Relaxed point defects in CaF2 (Pnma)

Each is one defect in a periodic cell, named by the atoms that it adds and removes. Nearby atoms may have rearranged, and its site needn't be the most stable one. Unless it was free, the lattice is the bulk crystal's, which may come from another functional.

One interstitial B atom (BCa24F48, charge -1, atomic moments summing to 1 μB), loosely relaxed in r2SCAN:
73
Lattice="5.9267 3.5631 6.9722 5.9267 -3.5631 -6.9722 0 7.1261 -6.9722" pbc="T T T"
F 6.03 2.625 -11.626
Ca 4.55 4.468 -11.237
F 7.788 4.448 -11.013
Ca 7.367 2.658 -9.65
F 5.802 0.888 -9.311
F 5.758 4.486 -9.262
F 8.684 4.442 -8.174
F 2.798 4.511 -8.147
Ca 4.453 6.201 -7.801
Ca 10.363 6.187 -7.84
Ca 4.397 2.679 -7.749
F 6.742 -0.841 -7.493
F 6.712 2.703 -7.483
F 6.764 6.256 -7.512
F 5.084 0.924 -6.48
F 5.007 4.464 -6.491
Ca 7.396 0.931 -6.223
Ca 1.426 4.447 -6.192
Ca 7.347 4.488 -6.173
F 9.002 6.199 -5.89
F 3.018 6.306 -5.857
F 3.121 2.727 -5.788
F 8.945 2.743 -5.842
F 6.041 -0.835 -4.696
F 6.055 2.73 -4.677
F 6.085 5.988 -4.701
Ca 4.06 7.995 -4.47
F 6.165 8.435 -4.384
Ca 4.466 0.946 -4.295
Ca 4.42 4.438 -4.271
Ca 10.346 4.479 -4.283
F 8.035 0.913 -4.05
F 2.225 0.997 -3.984
F 2.109 4.468 -4.013
F 8.066 4.499 -3.982
F 8.315 7.998 -3.952
F 3.727 6.259 -3.063
F 3.896 -0.836 -3.009
F 9.702 2.736 -2.976
F 9.782 6.228 -2.961
F 3.869 2.703 -2.905
Ca 7.406 2.71 -2.774
Ca 7.374 6.306 -2.754
Ca 7.371 -0.849 -2.727
Ca 1.513 2.702 -2.693
F 5.853 0.915 -2.412
F 5.776 4.536 -2.339
F 5.634 7.924 -2.098
F 2.72 0.848 -1.241
F 8.777 0.879 -1.225
F 2.759 4.498 -1.21
F 8.795 4.473 -1.141
Ca 4.44 6.317 -0.87
Ca 10.375 2.685 -0.811
Ca 4.511 2.747 -0.696
F 6.821 2.696 -0.639
F 6.829 6.241 -0.519
F 6.731 9.773 -0.547
F 5.011 0.829 0.376
F 10.957 0.86 0.483
F 4.973 4.62 0.452
F 5.049 8.017 0.524
Ca 1.363 0.892 0.667
Ca 7.495 0.906 0.716
Ca 7.403 4.465 0.784
F 2.95 2.57 1.066
F 9.08 2.695 1.114
B 6.034 2.701 2.174
F 6.059 6.292 2.349
Ca 4.428 4.545 2.725
F 3.699 2.634 3.945
Ca 7.522 2.756 4.271
F 5.746 4.564 4.734

One interstitial B atom (BCa24F48, charge -3), loosely relaxed in r2SCAN:
73
Lattice="5.9267 3.5631 6.9722 5.9267 -3.5631 -6.9722 0 7.1261 -6.9722" pbc="T T T"
F 6.163 2.552 -11.711
Ca 4.476 4.543 -11.222
Ca 7.498 2.624 -9.621
F 5.872 0.967 -9.347
F 5.768 3.993 -9.272
F 8.794 4.304 -8.179
F 2.813 4.39 -8.204
Ca 4.483 6.259 -7.969
Ca 4.45 2.724 -7.908
Ca 10.312 6.106 -7.799
F 6.83 6.152 -7.663
F 6.845 -0.858 -7.515
F 6.805 2.549 -7.399
F 5.08 4.484 -6.594
F 4.614 1.089 -6.534
Ca 7.355 4.395 -6.23
Ca 1.473 4.53 -6.21
Ca 7.505 0.844 -6.036
F 8.922 6.084 -5.937
F 3.163 6.185 -5.909
F 9.163 2.713 -5.806
F 3.024 2.886 -5.848
B 6.115 -0.859 -4.912
F 6.106 2.813 -4.684
F 6.077 6.123 -4.733
Ca 4.423 4.412 -4.39
Ca 4.526 7.954 -4.395
Ca 10.397 4.443 -4.295
Ca 4.526 0.886 -4.21
F 2.039 0.958 -4.074
F 8.082 4.418 -4.055
F 7.918 7.939 -4.108
F 2.136 4.48 -4.006
F 2.361 7.841 -3.967
F 8.332 1.089 -3.918
F 5.557 -0.885 -3.064
F 9.674 6.199 -3.115
F 3.362 -0.859 -2.964
Ca 7.684 -0.884 -2.959
F 3.755 2.761 -3.003
F 3.931 6.153 -3.027
F 9.916 2.753 -2.825
Ca 7.424 6.198 -2.751
Ca 1.503 2.695 -2.711
Ca 7.53 2.74 -2.636
F 5.776 7.921 -2.387
F 5.823 4.466 -2.334
F 5.764 1.358 -2.238
F 8.594 4.566 -1.333
F 8.773 0.843 -1.233
F 2.911 1.017 -1.085
F 2.912 4.487 -1.146
Ca 4.529 2.703 -0.815
Ca 4.51 6.2 -0.832
F 6.757 9.782 -0.62
F 6.83 2.728 -0.466
F 6.783 6.3 -0.54
Ca 10.5 2.626 -0.434
F 10.858 0.609 0.434
F 5.163 0.807 0.417
F 5.202 4.517 0.491
F 5.095 7.993 0.46
Ca 7.436 0.807 0.637
Ca 7.533 4.526 0.706
Ca 1.433 0.862 0.874
F 8.813 2.589 1.081
F 3.391 2.718 1.227
F 6.033 2.649 2.222
F 6.085 6.322 2.307
Ca 4.579 4.528 2.683
F 4.051 2.647 3.932
Ca 7.195 2.638 4.131
F 5.876 4.489 4.59

One interstitial B atom (BCa24F48, charge -2, atomic moments summing to 0.5 μB), loosely relaxed in r2SCAN:
73
Lattice="5.9267 3.5631 6.9722 5.9267 -3.5631 -6.9722 0 7.1261 -6.9722" pbc="T T T"
F 6.038 2.613 -11.639
Ca 4.564 4.483 -11.247
F 7.738 4.468 -11.035
Ca 7.388 2.675 -9.661
F 5.818 0.912 -9.314
F 5.748 4.499 -9.265
F 8.669 4.4 -8.168
F 2.816 4.431 -8.147
Ca 4.396 2.664 -7.755
Ca 4.402 6.156 -7.828
Ca 10.362 6.162 -7.818
F 6.7 -0.836 -7.5
F 6.705 2.71 -7.493
F 6.766 6.248 -7.518
F 5.087 0.937 -6.472
F 5.004 4.451 -6.497
Ca 7.381 0.93 -6.224
Ca 1.433 4.433 -6.206
Ca 7.354 4.49 -6.169
F 8.926 2.736 -5.853
F 9.021 6.171 -5.889
F 2.975 6.274 -5.888
F 3.141 2.727 -5.776
F 6.016 -0.803 -4.68
F 6.066 2.737 -4.679
F 6.153 5.928 -4.733
Ca 4.038 8.148 -4.518
Ca 4.467 0.966 -4.274
Ca 4.438 4.481 -4.268
Ca 10.36 4.464 -4.268
F 6.141 8.344 -4.295
F 8.036 0.918 -4.053
F 2.255 1.057 -3.969
F 2.131 4.476 -4.007
F 8.095 4.494 -3.964
F 8.35 7.982 -3.992
F 3.74 6.314 -3.098
F 3.869 -0.831 -3.021
F 9.709 2.721 -2.966
F 9.797 6.229 -2.969
F 9.558 -0.905 -2.941
F 3.921 2.746 -2.86
Ca 7.411 2.716 -2.78
Ca 7.359 6.347 -2.771
Ca 7.338 -0.834 -2.725
Ca 1.553 2.718 -2.655
F 5.861 0.918 -2.424
F 5.79 4.597 -2.352
F 5.637 7.93 -2.029
F 2.721 0.889 -1.254
F 8.779 0.908 -1.169
F 2.755 4.532 -1.208
F 8.821 4.455 -1.126
Ca 4.454 6.312 -0.898
Ca 10.363 2.674 -0.802
F 6.828 2.708 -0.669
F 6.743 9.75 -0.589
Ca 4.535 2.723 -0.547
F 6.86 6.208 -0.509
F 4.985 0.729 0.348
F 10.973 0.839 0.478
F 4.998 4.676 0.459
F 5.051 7.989 0.543
Ca 1.373 0.855 0.611
Ca 7.441 0.946 0.777
Ca 7.413 4.404 0.831
F 2.815 2.581 1.018
F 9.165 2.703 1.138
B 5.936 2.671 2.074
F 6.089 6.321 2.378
Ca 4.467 4.5 2.726
Ca 7.441 2.749 4.121
F 5.773 4.551 4.723

One interstitial B atom (BCa24F48, atomic moments summing to 0.5 μB), loosely relaxed in r2SCAN:
73
Lattice="5.9267 3.5631 6.9722 5.9267 -3.5631 -6.9722 0 7.1261 -6.9722" pbc="T T T"
F 6.011 2.654 -11.627
Ca 4.478 4.459 -11.262
F 7.897 4.418 -10.972
Ca 7.322 2.615 -9.68
F 5.757 0.871 -9.326
F 5.782 4.434 -9.275
F 8.693 4.49 -8.19
F 2.844 4.611 -8.1
Ca 10.376 6.212 -7.877
Ca 4.428 2.713 -7.772
Ca 4.546 6.311 -7.684
F 6.744 -0.93 -7.557
F 6.749 2.68 -7.495
F 0.805 6.227 -7.462
F 6.796 6.287 -7.482
F 5.084 0.909 -6.523
F 5.078 4.484 -6.473
Ca 7.371 0.863 -6.27
Ca 1.397 4.449 -6.184
Ca 7.393 4.464 -6.236
F 9.019 6.226 -5.856
F 3.123 2.709 -5.808
F 8.958 2.68 -5.824
F 3.105 6.308 -5.796
F 6.072 -0.904 -4.724
F 6 2.681 -4.682
F 5.942 6.221 -4.606
Ca 4.451 0.883 -4.333
Ca 4.393 4.395 -4.291
Ca 10.313 4.508 -4.295
Ca 4.204 7.829 -4.262
F 7.957 0.897 -4.064
F 2.133 0.837 -4.015
F 2.065 4.432 -4.041
F 7.995 4.501 -4.046
F 8.149 8.038 -3.975
F 3.979 -0.87 -2.958
F 3.772 2.625 -2.985
F 9.681 2.725 -3.018
F 3.656 6.115 -2.982
F 9.713 6.266 -2.975
Ca 1.442 2.654 -2.777
Ca 7.374 2.693 -2.807
Ca 7.343 6.258 -2.761
Ca 7.387 -0.877 -2.731
F 5.762 4.451 -2.381
F 5.798 0.91 -2.348
F 5.526 7.772 -2.138
F 8.799 0.869 -1.246
F 2.739 4.406 -1.215
F 8.812 4.495 -1.206
F 2.85 0.809 -1.133
Ca 10.379 2.681 -0.853
Ca 4.473 2.723 -0.811
Ca 4.381 6.286 -0.828
F 6.837 2.697 -0.659
F 6.838 6.277 -0.552
F 5.001 4.56 0.359
F 10.967 0.862 0.456
F 5.019 8.031 0.506
F 5.153 1.009 0.61
Ca 7.557 0.946 0.699
Ca 7.462 4.507 0.659
Ca 1.4 0.919 0.767
F 3.014 2.654 1.072
F 9.146 2.697 1.117
B 6.154 2.835 2.045
F 6.014 6.291 2.289
Ca 4.313 4.592 2.591
F 6.037 1.991 3.094
F 3.73 2.665 3.872
Ca 7.721 2.733 4.487
F 5.791 4.428 4.581

One interstitial B atom (BCa24F48, charge +2, atomic moments summing to 0.6 μB), loosely relaxed in r2SCAN:
73
Lattice="5.9267 3.5631 6.9722 5.9267 -3.5631 -6.9722 0 7.1261 -6.9722" pbc="T T T"
F 6.033 2.813 -11.599
Ca 4.284 4.409 -11.233
Ca 7.445 2.685 -9.658
F 5.843 4.444 -9.376
F 5.795 0.918 -9.313
F 2.874 4.418 -8.119
F 8.782 4.513 -8.142
Ca 4.729 5.883 -8.112
Ca 4.436 2.569 -7.715
Ca 10.389 6.277 -7.721
F 6.859 -0.941 -7.519
F 6.757 2.706 -7.491
F 6.817 6.249 -7.434
F 0.923 6.387 -7.378
F 5.113 0.812 -6.463
F 5.101 4.4 -6.449
Ca 1.441 4.401 -6.259
Ca 7.416 0.941 -6.228
Ca 7.431 4.445 -6.178
F 3.335 6.24 -6.135
Ca 6.997 -2.504 -5.889
F 3.098 2.607 -5.795
F 9.026 2.717 -5.819
F 9.019 6.25 -5.748
F 5.997 -0.949 -4.562
F 6.005 2.617 -4.587
F 5.999 6.286 -4.624
Ca 4.4 0.87 -4.29
Ca 10.327 4.484 -4.272
Ca 4.499 4.381 -4.227
F 2.173 4.57 -4.12
F 2.044 0.903 -3.954
F 8.016 0.891 -4.024
F 7.984 4.427 -3.984
F 2.228 8.028 -3.962
Ca 4.538 8.076 -3.997
F 7.932 7.997 -3.942
F 3.683 -0.904 -3.035
F 9.728 2.691 -3.012
F 3.87 6.217 -2.968
F 3.713 2.619 -2.923
F 9.707 6.218 -2.932
Ca 1.401 2.773 -2.813
Ca 7.513 -0.85 -2.684
Ca 7.417 2.618 -2.679
Ca 7.407 6.174 -2.689
F 5.751 0.738 -2.312
F 5.769 4.37 -2.288
F 5.792 8.095 -2.143
F 8.687 0.917 -1.199
F 8.727 4.394 -1.155
F 2.815 4.572 -1.208
F 3.122 0.651 -0.921
Ca 10.364 2.68 -0.847
Ca 4.47 2.946 -0.844
Ca 4.446 6.331 -0.748
F 6.674 2.593 -0.471
F 6.777 6.213 -0.533
B 3.463 0.47 0.446
F 4.841 0.807 0.523
F 10.805 0.949 0.512
F 5.128 4.563 0.514
F 5.093 8.093 0.533
Ca 7.449 0.898 0.807
Ca 7.408 4.427 0.785
F 3.165 2.891 1.099
F 8.961 2.68 1.166
F 6.02 2.612 2.295
F 6.05 6.333 2.284
Ca 4.412 4.502 2.659
F 3.861 2.764 4.034
Ca 7.329 2.691 4.275
F 5.783 4.5 4.642

One interstitial P atom (Ca24F48P, charge -3), loosely relaxed in r2SCAN:
73
Lattice="5.9267 3.5631 6.9722 5.9267 -3.5631 -6.9722 0 7.1261 -6.9722" pbc="T T T"
F 6.393 2.57 -11.875
Ca 4.356 4.46 -10.984
Ca 7.579 2.689 -9.768
F 5.994 1.03 -9.581
F 5.847 4.214 -9.232
F 3.017 4.056 -8.423
F 8.773 4.309 -8.226
Ca 4.613 2.572 -8.008
F 6.961 -0.791 -7.772
Ca 4.445 6.27 -7.772
Ca 10.113 6.147 -7.694
F 1.963 6.057 -7.611
F 6.918 2.555 -7.548
F 6.858 6.167 -7.516
F 5.053 0.953 -6.696
F 5.076 4.389 -6.596
Ca 7.537 0.805 -6.26
Ca 7.332 4.28 -6.2
Ca 1.605 4.4 -6.235
F 3.164 2.69 -5.904
F 9.236 2.673 -5.846
F 9.016 5.587 -5.824
F 3.5 6.268 -5.643
P 6.096 -1.047 -4.931
F 6.122 2.708 -4.754
F 6.21 6.143 -4.713
Ca 10.423 4.328 -4.452
Ca 4.482 0.959 -4.384
Ca 4.588 4.477 -4.348
Ca 4.633 8.013 -4.326
F 2.224 0.947 -4.103
F 2.332 4.496 -4.091
F 8.221 0.997 -4.038
F 8.053 4.293 -3.997
F 2.437 7.983 -3.955
F 7.989 8.016 -4.037
F 9.817 6.025 -3.213
F 3.904 2.745 -3.072
F 4.034 6.218 -3.012
F 3.688 -0.817 -2.894
Ca 1.592 2.75 -2.884
F 9.948 2.688 -2.919
Ca 7.552 -0.861 -2.761
Ca 7.549 6.153 -2.747
Ca 7.603 2.638 -2.644
F 5.886 4.416 -2.357
F 5.903 8.051 -2.366
F 5.846 1.021 -2.307
F 8.637 0.863 -1.376
F 8.683 4.551 -1.322
F 3.063 1.107 -1.156
F 3.032 4.51 -1.225
Ca 4.607 2.713 -0.893
Ca 4.559 6.247 -0.857
F 6.824 6.275 -0.614
F 6.85 2.713 -0.526
Ca 10.651 2.378 -0.449
F 5.276 8.072 0.316
F 5.234 0.888 0.444
F 5.217 4.509 0.426
Ca 7.515 0.942 0.716
Ca 7.489 4.547 0.685
F 9.767 0.644 0.813
Ca 1.725 0.783 0.756
F 8.902 2.901 1.018
F 3.399 2.746 1.141
F 6.24 6.362 2.089
F 6.126 2.668 2.214
Ca 4.494 4.463 2.572
F 3.997 2.711 3.984
F 6.028 4.627 4.131
Ca 7.33 2.777 4.2
F 5.876 3.89 6.399

One interstitial P atom (Ca24F48P, charge -1), loosely relaxed in r2SCAN:
73
Lattice="5.9267 3.5631 6.9722 5.9267 -3.5631 -6.9722 0 7.1261 -6.9722" pbc="T T T"
F 6.097 2.575 -11.635
Ca 4.486 4.251 -11.191
Ca 7.438 2.657 -9.676
F 5.856 0.917 -9.353
F 5.73 4.24 -9.175
F 2.852 4.384 -8.157
F 8.803 4.508 -8.114
Ca 4.503 2.725 -7.799
Ca 4.47 6.223 -7.814
Ca 10.476 6.181 -7.754
F 6.842 -0.87 -7.627
F 6.878 2.716 -7.461
F 0.932 6.175 -7.547
F 6.748 6.186 -7.443
F 5.114 1.054 -6.54
F 5.097 4.462 -6.454
Ca 7.506 0.937 -6.228
Ca 1.525 4.449 -6.198
Ca 7.417 4.445 -6.123
F 3.111 2.712 -5.815
F 9.103 2.735 -5.781
F 3.14 6.19 -5.84
F 9.065 6.168 -5.811
F 4.628 -0.873 -5.219
P 6.286 -0.893 -4.693
F 6.118 6.227 -4.664
F 6.095 2.791 -4.585
Ca 10.385 4.381 -4.291
Ca 4.458 4.521 -4.283
Ca 4.505 8.017 -4.295
Ca 4.489 1.098 -4.17
F 2.177 0.881 -4.066
F 8.086 7.981 -4.051
F 8.083 4.418 -3.963
F 2.142 4.474 -4.017
F 8.222 0.933 -3.919
F 2.276 7.987 -3.939
F 3.772 2.807 -2.957
F 9.732 6.117 -2.984
F 3.855 6.259 -2.978
F 3.777 -0.931 -2.928
F 9.839 2.656 -2.888
Ca 1.488 2.664 -2.776
Ca 7.456 2.672 -2.655
Ca 7.459 6.216 -2.688
Ca 7.669 -0.917 -2.469
F 5.854 7.983 -2.359
F 5.814 4.543 -2.347
F 5.694 1.052 -2.179
F 8.725 0.754 -1.187
F 2.879 0.904 -1.218
F 2.898 4.535 -1.165
F 8.729 4.511 -1.198
Ca 4.437 2.669 -0.796
Ca 4.487 6.239 -0.805
Ca 10.42 2.712 -0.675
F 6.641 2.721 -0.575
F 6.782 6.259 -0.516
F 11.046 0.776 0.389
F 5.061 0.85 0.498
F 5.074 4.487 0.507
F 5.141 7.993 0.497
Ca 1.567 0.842 0.699
Ca 7.349 0.886 0.749
F 8.632 2.65 0.742
Ca 7.386 4.469 0.729
F 3.225 2.67 1.171
F 6.099 2.638 2.28
F 6.088 6.221 2.297
Ca 4.516 4.437 2.706
F 3.969 2.655 4.002
Ca 7.462 2.653 4.2
F 5.914 4.406 4.557

One interstitial P atom (Ca24F48P, charge +1), loosely relaxed in r2SCAN:
73
Lattice="5.9267 3.5631 6.9722 5.9267 -3.5631 -6.9722 0 7.1261 -6.9722" pbc="T T T"
F 6.055 2.773 -11.624
Ca 4.265 4.361 -11.25
F 8.139 4.484 -10.871
Ca 7.471 2.64 -9.683
F 5.87 4.356 -9.464
F 5.777 0.897 -9.276
F 2.881 4.286 -8.159
Ca 4.864 5.837 -8.2
F 8.839 4.498 -8.101
Ca 10.427 6.244 -7.754
Ca 4.459 2.561 -7.747
F 6.797 2.698 -7.507
F 6.916 6.207 -7.466
F 6.731 -0.877 -7.436
F 0.956 6.357 -7.387
F 5.156 4.391 -6.502
F 5.077 0.838 -6.431
Ca 7.418 0.961 -6.192
Ca 1.536 4.373 -6.192
Ca 7.47 4.429 -6.16
Ca 6.967 -2.389 -5.764
F 3.114 2.612 -5.821
F 9.069 2.716 -5.805
F 9.056 6.242 -5.764
F 3.285 5.993 -5.503
F 6.1 2.647 -4.659
F 6.074 6.3 -4.686
F 6.012 -0.836 -4.502
Ca 4.412 0.912 -4.252
Ca 10.38 4.444 -4.275
Ca 4.518 4.451 -4.28
Ca 4.473 8.01 -4.198
F 2.067 0.894 -4.012
F 8.063 0.928 -3.999
F 2.096 4.426 -3.987
F 8.032 4.448 -3.978
F 7.962 7.986 -3.976
F 3.723 -0.927 -3.081
F 3.861 2.735 -3.032
F 9.749 2.67 -2.996
F 9.731 6.177 -2.967
F 3.888 6.222 -2.93
Ca 7.597 -0.812 -2.681
Ca 1.447 2.692 -2.709
Ca 7.425 2.661 -2.691
Ca 7.429 6.211 -2.669
F 5.809 0.767 -2.32
F 5.829 4.427 -2.31
F 5.811 8.074 -2.245
F 2.827 1.249 -1.436
F 8.721 0.879 -1.207
F 8.724 4.394 -1.166
F 2.822 4.528 -1.17
Ca 10.335 2.684 -0.823
Ca 4.441 2.872 -0.834
Ca 4.479 6.308 -0.752
F 6.69 2.596 -0.502
F 6.784 6.215 -0.502
P 3.035 0.064 -0.013
F 4.772 0.76 0.347
F 10.818 0.926 0.508
F 5.125 4.52 0.502
F 5.163 8.074 0.524
Ca 7.395 0.875 0.794
Ca 7.409 4.412 0.769
F 8.942 2.636 1.124
F 3.134 2.874 1.177
F 6.048 2.564 2.231
F 6.048 6.26 2.327
Ca 4.443 4.47 2.661
F 3.912 2.704 3.992
Ca 7.377 2.673 4.237
F 5.8 4.433 4.652

One interstitial P atom (Ca24F48P, charge +3), loosely relaxed in r2SCAN:
73
Lattice="5.9267 3.5631 6.9722 5.9267 -3.5631 -6.9722 0 7.1261 -6.9722" pbc="T T T"
F 5.909 2.781 -11.472
Ca 4.142 4.426 -11.084
Ca 7.456 2.675 -9.637
F 5.842 4.478 -9.355
F 5.795 0.872 -9.246
F 2.873 4.403 -8.159
F 8.764 4.519 -8.16
Ca 4.73 5.897 -8.072
Ca 4.443 2.551 -7.707
Ca 10.343 6.259 -7.724
F 6.77 2.714 -7.507
F 6.853 -1.06 -7.367
F 6.804 6.292 -7.423
F 0.904 6.462 -7.321
F 5.123 0.788 -6.471
F 5.115 4.383 -6.488
Ca 7.389 0.961 -6.283
Ca 1.463 4.389 -6.311
F 3.343 6.262 -6.252
Ca 7.419 4.456 -6.155
F 3.096 2.622 -5.811
F 8.998 2.7 -5.825
Ca 6.615 -2.629 -5.689
F 8.97 6.209 -5.731
F 6.068 2.577 -4.671
F 6.006 6.23 -4.619
F 5.908 -0.957 -4.463
Ca 4.375 0.866 -4.32
Ca 4.476 4.403 -4.333
Ca 10.347 4.479 -4.258
F 8.125 0.731 -4.164
F 2.139 4.615 -4.155
F 8.041 4.396 -3.99
F 2.276 8.014 -3.992
F 2.015 0.931 -3.912
Ca 4.684 7.981 -3.859
F 7.84 7.988 -3.907
F 3.731 2.68 -3.06
F 3.642 -0.849 -2.963
F 9.748 2.667 -3.023
F 3.896 6.164 -2.893
F 9.694 6.186 -2.9
Ca 7.488 2.536 -2.795
Ca 1.434 2.801 -2.761
Ca 7.534 -0.859 -2.66
Ca 7.435 6.102 -2.658
F 5.877 4.35 -2.441
F 5.781 0.858 -2.331
F 5.821 8.118 -2.004
F 8.681 0.879 -1.286
F 2.794 4.482 -1.235
F 3.297 0.911 -1.11
Ca 4.715 3.035 -1.137
F 8.749 4.405 -1.141
Ca 10.354 2.69 -0.862
Ca 4.426 6.347 -0.669
F 6.79 2.613 -0.501
F 6.739 6.171 -0.524
P 3.16 0.908 0.499
F 5.088 4.503 0.499
F 10.535 0.941 0.575
F 5.102 8.114 0.559
F 4.79 0.89 0.662
F 3.35 2.645 0.704
Ca 7.544 0.918 0.785
Ca 7.412 4.442 0.815
F 8.95 2.749 1.246
F 6.016 2.629 2.334
F 6.062 6.309 2.298
Ca 4.53 4.504 2.713
F 3.896 2.715 4.007
Ca 7.308 2.72 4.313
F 5.764 4.521 4.709

One interstitial P atom (Ca24F48P, charge +5), loosely relaxed in r2SCAN:
73
Lattice="5.9267 3.5631 6.9722 5.9267 -3.5631 -6.9722 0 7.1261 -6.9722" pbc="T T T"
F 6.374 3.4 -11.508
Ca 4.253 4.273 -10.939
F 6.022 1.343 -9.976
Ca 7.585 2.814 -9.351
F 5.929 4.596 -9.205
F 2.869 4.406 -8.225
F 6.543 -0.415 -8.071
F 8.714 4.481 -8.052
Ca 4.685 6.145 -7.871
Ca 10.434 6.1 -7.791
Ca 4.305 2.574 -7.512
F 6.545 2.713 -7.397
F 6.857 6.199 -7.28
Ca 1.502 4.387 -6.43
F 6.001 -2.464 -6.345
F 4.779 4.502 -6.344
F 5.086 0.709 -6.227
Ca 7.363 1.035 -6.234
Ca 7.213 4.392 -6.052
F 2.169 7.165 -5.98
F 8.94 2.76 -5.788
F 9.511 6.469 -5.702
F 2.927 2.495 -5.53
P 7.169 -2.499 -5.206
F 6.022 2.658 -4.631
F 6.086 6.05 -4.571
F 6.302 -1.372 -4.434
F 2.324 4.967 -4.422
Ca 10.216 4.39 -4.349
F 8.098 0.723 -4.073
Ca 4.27 0.982 -4.122
Ca 4.542 4.464 -4.102
Ca 4.798 7.907 -4.14
F 8.001 4.404 -3.97
F 7.963 7.664 -3.974
F 2.282 8.171 -3.975
F 1.832 0.935 -3.472
Ca 1.519 3.264 -3.259
F 3.827 -0.939 -3.036
F 9.724 2.72 -2.914
F 3.677 2.786 -2.886
F 3.896 6.301 -2.877
Ca 7.448 2.573 -2.771
F 9.729 6.055 -2.786
Ca 7.421 5.983 -2.524
Ca 7.624 -0.775 -2.379
F 5.904 0.821 -2.366
F 5.825 4.267 -2.199
F 5.921 7.842 -2.183
F 3.465 0.812 -1.238
Ca 1.437 1.163 -1.203
F 2.746 4.666 -1.169
F 8.803 0.753 -1.096
Ca 4.749 2.6 -0.868
F 8.748 4.423 -0.945
F 6.818 9.75 -0.757
Ca 10.19 2.669 -0.706
Ca 4.476 6.17 -0.622
F 6.952 2.587 -0.488
F 6.746 6.048 -0.376
F 5.119 0.836 0.637
F 5.197 8.048 0.565
F 4.838 4.225 0.65
Ca 7.491 0.853 0.836
F 2.065 2.259 1.028
Ca 7.29 4.321 0.97
F 9.058 2.524 1.371
F 5.962 6.138 2.232
F 6.2 2.618 2.355
Ca 4.49 4.456 2.888
F 3.913 2.532 3.953
Ca 7.523 2.281 4.144
F 5.357 4.42 5.014

One interstitial P atom (Ca24F48P, charge -2, atomic moments summing to 0.5 μB), loosely relaxed in r2SCAN:
73
Lattice="5.9267 3.5631 6.9722 5.9267 -3.5631 -6.9722 0 7.1261 -6.9722" pbc="T T T"
F 6.339 2.616 -11.856
Ca 4.33 4.405 -11.002
Ca 7.548 2.715 -9.791
F 5.994 1.007 -9.544
F 5.857 4.304 -9.276
F 3.056 4.039 -8.391
F 8.758 4.338 -8.229
Ca 4.613 2.516 -7.93
Ca 4.446 6.235 -7.779
F 6.958 -0.826 -7.743
Ca 10.134 6.123 -7.679
F 6.903 2.574 -7.557
F 1.959 6.039 -7.629
F 6.87 6.183 -7.495
F 5.171 0.837 -6.609
F 5.084 4.388 -6.578
Ca 7.598 0.834 -6.297
Ca 7.344 4.297 -6.189
Ca 1.622 4.373 -6.242
F 3.208 2.635 -5.892
F 9.222 2.671 -5.863
F 9.031 5.62 -5.793
F 3.466 6.299 -5.647
P 6.124 -1.059 -4.953
F 6.12 2.705 -4.732
F 6.198 6.163 -4.693
Ca 10.437 4.334 -4.445
Ca 4.456 0.972 -4.336
Ca 4.59 4.504 -4.334
Ca 4.585 8.031 -4.333
F 2.218 0.949 -4.081
F 8.21 0.989 -4.054
F 2.321 4.502 -4.103
F 8.059 4.307 -3.988
F 8 8.009 -4.022
F 2.313 8.07 -3.996
F 9.838 6.007 -3.158
F 3.918 2.755 -3.068
F 3.97 6.258 -3.025
F 3.713 -0.843 -2.923
F 9.927 2.682 -2.929
Ca 1.601 2.761 -2.871
Ca 7.544 -0.798 -2.706
Ca 7.574 2.647 -2.669
Ca 7.556 6.153 -2.733
F 5.881 8.052 -2.364
F 5.865 0.976 -2.337
F 5.878 4.445 -2.348
F 8.639 0.873 -1.39
F 8.738 4.504 -1.278
F 3.072 1.092 -1.206
F 3.025 4.501 -1.237
Ca 4.616 2.708 -0.888
Ca 4.571 6.251 -0.88
Ca 10.594 2.352 -0.615
F 6.845 6.255 -0.606
F 6.863 2.701 -0.531
F 5.287 8.055 0.328
F 5.223 0.883 0.434
F 5.206 4.506 0.42
Ca 1.747 0.779 0.661
Ca 7.509 0.941 0.734
Ca 7.486 4.523 0.702
F 9.78 0.679 0.783
F 8.975 2.93 1.046
F 3.378 2.731 1.122
F 6.244 6.355 2.096
F 6.123 2.667 2.21
Ca 4.501 4.465 2.567
F 3.967 2.718 3.989
F 6.011 4.649 4.144
Ca 7.322 2.779 4.193
F 5.875 3.889 6.383
